Relaxed crystal structures

Sc3Ge2Te (Pmmn), relaxed in r2SCAN+rVV10:
{"group": "Pmmn", "origin": 2, "cell": {"a": 3.982, "b": 3.866, "c": 16.355}, "sites": [["Ge", "2a", 0.25, 0.25, 0.0974], ["Sc", "2a", 0.25, 0.25, 0.9295], ["Ge", "2b", 0.25, 0.75, 0.2103], ["Sc", "2b", 0.25, 0.75, 0.7636], ["Sc", "2b", 0.25, 0.75, 0.3732], ["Te", "2b", 0.25, 0.75, 0.5816]]}

Sc3Ge2Sb (Pmmn), relaxed in r2SCAN+rVV10:
{"group": "Pmmn", "origin": 2, "cell": {"a": 4.092, "b": 3.865, "c": 15.904}, "sites": [["Ge", "2a", 0.25, 0.25, 0.1006], ["Sc", "2a", 0.25, 0.25, 0.9284], ["Ge", "2b", 0.25, 0.75, 0.2161], ["Sc", "2b", 0.25, 0.75, 0.7621], ["Sc", "2b", 0.25, 0.75, 0.3977], ["Sb", "2b", 0.25, 0.75, 0.584]]}

Sc3Zr4Ge6Te (Pmmn), relaxed in r2SCAN+rVV10:
{"group": "Pmmn", "origin": 2, "cell": {"a": 3.879, "b": 3.858, "c": 36.701}, "sites": [["Ge", "2a", 0.25, 0.25, 0.0441], ["Ge", "2b", 0.25, 0.75, 0.0943], ["Ge", "2b", 0.25, 0.75, 0.8187], ["Ge", "2a", 0.25, 0.25, 0.7694], ["Ge", "2a", 0.25, 0.25, 0.3182], ["Ge", "2b", 0.25, 0.75, 0.3685], ["Zr", "2a", 0.25, 0.25, 0.9696], ["Zr", "2b", 0.25, 0.75, 0.8936], ["Sc", "2b", 0.25, 0.75, 0.1681], ["Zr", "2a", 0.25, 0.25, 0.2437], ["Zr", "2a", 0.25, 0.25, 0.6948], ["Sc", "2b", 0.25, 0.75, 0.6192], ["Sc", "2b", 0.25, 0.75, 0.441], ["Te", "2b", 0.25, 0.75, 0.5372]]}

Sc3Hf4Ge6Te (Pmmn), relaxed in r2SCAN+rVV10:
{"group": "Pmmn", "origin": 2, "cell": {"a": 3.842, "b": 3.84, "c": 36.497}, "sites": [["Ge", "2a", 0.25, 0.25, 0.0428], ["Ge", "2b", 0.25, 0.75, 0.094], ["Ge", "2b", 0.25, 0.75, 0.8204], ["Ge", "2a", 0.25, 0.25, 0.7703], ["Ge", "2a", 0.25, 0.25, 0.3158], ["Ge", "2b", 0.25, 0.75, 0.3665], ["Hf", "2a", 0.25, 0.25, 0.9694], ["Hf", "2b", 0.25, 0.75, 0.895], ["Sc", "2b", 0.25, 0.75, 0.1673], ["Hf", "2a", 0.25, 0.25, 0.2421], ["Hf", "2a", 0.25, 0.25, 0.6967], ["Sc", "2b", 0.25, 0.75, 0.6211], ["Sc", "2b", 0.25, 0.75, 0.4392], ["Te", "2b", 0.25, 0.75, 0.5381]]}

HfGe (Cmcm), relaxed in r2SCAN+rVV10:
{"group": "Cmcm", "cell": {"a": 3.733, "b": 9.998, "c": 3.843}, "sites": [["Hf", "4c", 0, 0.1431, 0.25], ["Ge", "4c", 0, 0.4112, 0.25]]}

ZrGe (Cmcm), relaxed in r2SCAN+rVV10:
{"group": "Cmcm", "cell": {"a": 3.814, "b": 10.12, "c": 3.856}, "sites": [["Zr", "4c", 0, 0.1428, 0.25], ["Ge", "4c", 0, 0.4125, 0.25]]}

Sc3Zr6GaGe7Te (Pmmn), relaxed in r2SCAN+rVV10:
{"group": "Pmmn", "origin": 2, "cell": {"a": 3.879, "b": 3.843, "c": 46.924}, "sites": [["Ge", "2a", 0.25, 0.25, 0.0349], ["Ge", "2b", 0.25, 0.75, 0.0729], ["Ge", "2b", 0.25, 0.75, 0.8577], ["Ge", "2a", 0.25, 0.25, 0.8186], ["Ge", "2a", 0.25, 0.25, 0.2495], ["Ge", "2b", 0.25, 0.75, 0.2877], ["Ge", "2b", 0.25, 0.75, 0.6416], ["Ga", "2a", 0.25, 0.25, 0.6046], ["Zr", "2a", 0.25, 0.25, 0.9768], ["Zr", "2b", 0.25, 0.75, 0.9159], ["Zr", "2b", 0.25, 0.75, 0.1311], ["Zr", "2a", 0.25, 0.25, 0.1909], ["Sc", "2a", 0.25, 0.25, 0.7608], ["Zr", "2b", 0.25, 0.75, 0.701], ["Zr", "2b", 0.25, 0.75, 0.346], ["Sc", "2a", 0.25, 0.25, 0.4062], ["Sc", "2a", 0.25, 0.25, 0.5469], ["Te", "2a", 0.25, 0.25, 0.4705]]}

Sc3Zr6Ga2Ge6Te (Pmmn), relaxed in r2SCAN+rVV10:
{"group": "Pmmn", "origin": 2, "cell": {"a": 3.889, "b": 3.848, "c": 46.824}, "sites": [["Ge", "2a", 0.25, 0.25, 0.036], ["Ga", "2b", 0.25, 0.75, 0.0726], ["Ge", "2b", 0.25, 0.75, 0.8562], ["Ga", "2a", 0.25, 0.25, 0.8189], ["Ge", "2a", 0.25, 0.25, 0.2503], ["Ge", "2b", 0.25, 0.75, 0.289], ["Ge", "2b", 0.25, 0.75, 0.6423], ["Ge", "2a", 0.25, 0.25, 0.6029], ["Zr", "2a", 0.25, 0.25, 0.9769], ["Zr", "2b", 0.25, 0.75, 0.9157], ["Zr", "2b", 0.25, 0.75, 0.1313], ["Zr", "2a", 0.25, 0.25, 0.1914], ["Sc", "2a", 0.25, 0.25, 0.7603], ["Zr", "2b", 0.25, 0.75, 0.7007], ["Zr", "2b", 0.25, 0.75, 0.3475], ["Sc", "2a", 0.25, 0.25, 0.4067], ["Sc", "2a", 0.25, 0.25, 0.546], ["Te", "2a", 0.25, 0.25, 0.4709]]}

Sc3Zr6Al2Ge6Te (Pmmn), relaxed in r2SCAN+rVV10:
{"group": "Pmmn", "origin": 2, "cell": {"a": 3.887, "b": 3.863, "c": 47.016}, "sites": [["Ge", "2a", 0.25, 0.25, 0.0368], ["Al", "2b", 0.25, 0.75, 0.072], ["Ge", "2b", 0.25, 0.75, 0.8548], ["Al", "2a", 0.25, 0.25, 0.819], ["Ge", "2a", 0.25, 0.25, 0.2517], ["Ge", "2b", 0.25, 0.75, 0.29], ["Ge", "2b", 0.25, 0.75, 0.6417], ["Ge", "2a", 0.25, 0.25, 0.6024], ["Zr", "2a", 0.25, 0.25, 0.9775], ["Zr", "2b", 0.25, 0.75, 0.9144], ["Zr", "2b", 0.25, 0.75, 0.1315], ["Zr", "2a", 0.25, 0.25, 0.1929], ["Sc", "2a", 0.25, 0.25, 0.7592], ["Zr", "2b", 0.25, 0.75, 0.6998], ["Zr", "2b", 0.25, 0.75, 0.3484], ["Sc", "2a", 0.25, 0.25, 0.4071], ["Sc", "2a", 0.25, 0.25, 0.5458], ["Te", "2a", 0.25, 0.25, 0.4709]]}

Sc3Zr6Ga2Ge6Te (Pmmn), relaxed in r2SCAN:
{"group": "Pmmn", "origin": 2, "cell": {"a": 3.901, "b": 3.859, "c": 47.125}, "sites": [["Ge", "2a", 0.25, 0.25, 0.0358], ["Ga", "2b", 0.25, 0.75, 0.0723], ["Ge", "2b", 0.25, 0.75, 0.8568], ["Ga", "2a", 0.25, 0.25, 0.8195], ["Ge", "2a", 0.25, 0.25, 0.2493], ["Ge", "2b", 0.25, 0.75, 0.288], ["Ge", "2b", 0.25, 0.75, 0.6438], ["Ge", "2a", 0.25, 0.25, 0.6044], ["Zr", "2a", 0.25, 0.25, 0.9769], ["Zr", "2b", 0.25, 0.75, 0.916], ["Zr", "2b", 0.25, 0.75, 0.1309], ["Zr", "2a", 0.25, 0.25, 0.1906], ["Sc", "2a", 0.25, 0.25, 0.7611], ["Zr", "2b", 0.25, 0.75, 0.7019], ["Zr", "2b", 0.25, 0.75, 0.3463], ["Sc", "2a", 0.25, 0.25, 0.4052], ["Sc", "2a", 0.25, 0.25, 0.5479], ["Te", "2a", 0.25, 0.25, 0.4694]]}

Sc3Zr6Ga2Ge6Te (P-4m2), relaxed in r2SCAN+rVV10:
{"group": "P-4m2", "cell": {"a": 3.861, "c": 46.996}, "sites": [["Ge", "2g", 0, 0.5, 0.0363], ["Ga", "2e", 0, 0, 0.0725], ["Ge", "2f", 0.5, 0.5, 0.1441], ["Ga", "2g", 0, 0.5, 0.1811], ["Ge", "2g", 0, 0.5, 0.7497], ["Ge", "2f", 0.5, 0.5, 0.289], ["Ge", "2e", 0, 0, 0.358], ["Ge", "2g", 0, 0.5, 0.6026], ["Zr", "2g", 0, 0.5, 0.9771], ["Zr", "2f", 0.5, 0.5, 0.0846], ["Zr", "2e", 0, 0, 0.1312], ["Zr", "2g", 0, 0.5, 0.8084], ["Sc", "2g", 0, 0.5, 0.2399], ["Zr", "2e", 0, 0, 0.2996], ["Zr", "2f", 0.5, 0.5, 0.3476], ["Sc", "2g", 0, 0.5, 0.4069], ["Sc", "2g", 0, 0.5, 0.546], ["Te", "2g", 0, 0.5, 0.471]]}

Sc3Zr6Ga2Ge6Te (Pnma), relaxed in r2SCAN+rVV10:
{"group": "Pnma", "cell": {"a": 7.191, "b": 35.576, "c": 5.458}, "sites": [["Te", "4c", 0.0608, 0.25, 0.6918], ["Ge", "8d", 0.045, 0.365, 0.6432], ["Ge", "8d", 0.0446, 0.4722, 0.6459], ["Ga", "8d", 0.0453, 0.5809, 0.6527], ["Ge", "8d", 0.0545, 0.6899, 0.6821], ["Sc", "4c", 0.1917, 0.25, 0.1734], ["Zr", "8d", 0.1783, 0.3641, 0.1254], ["Zr", "8d", 0.177, 0.4735, 0.1242], ["Zr", "8d", 0.1767, 0.5812, 0.1283], ["Sc", "8d", 0.1793, 0.688, 0.1451]]}
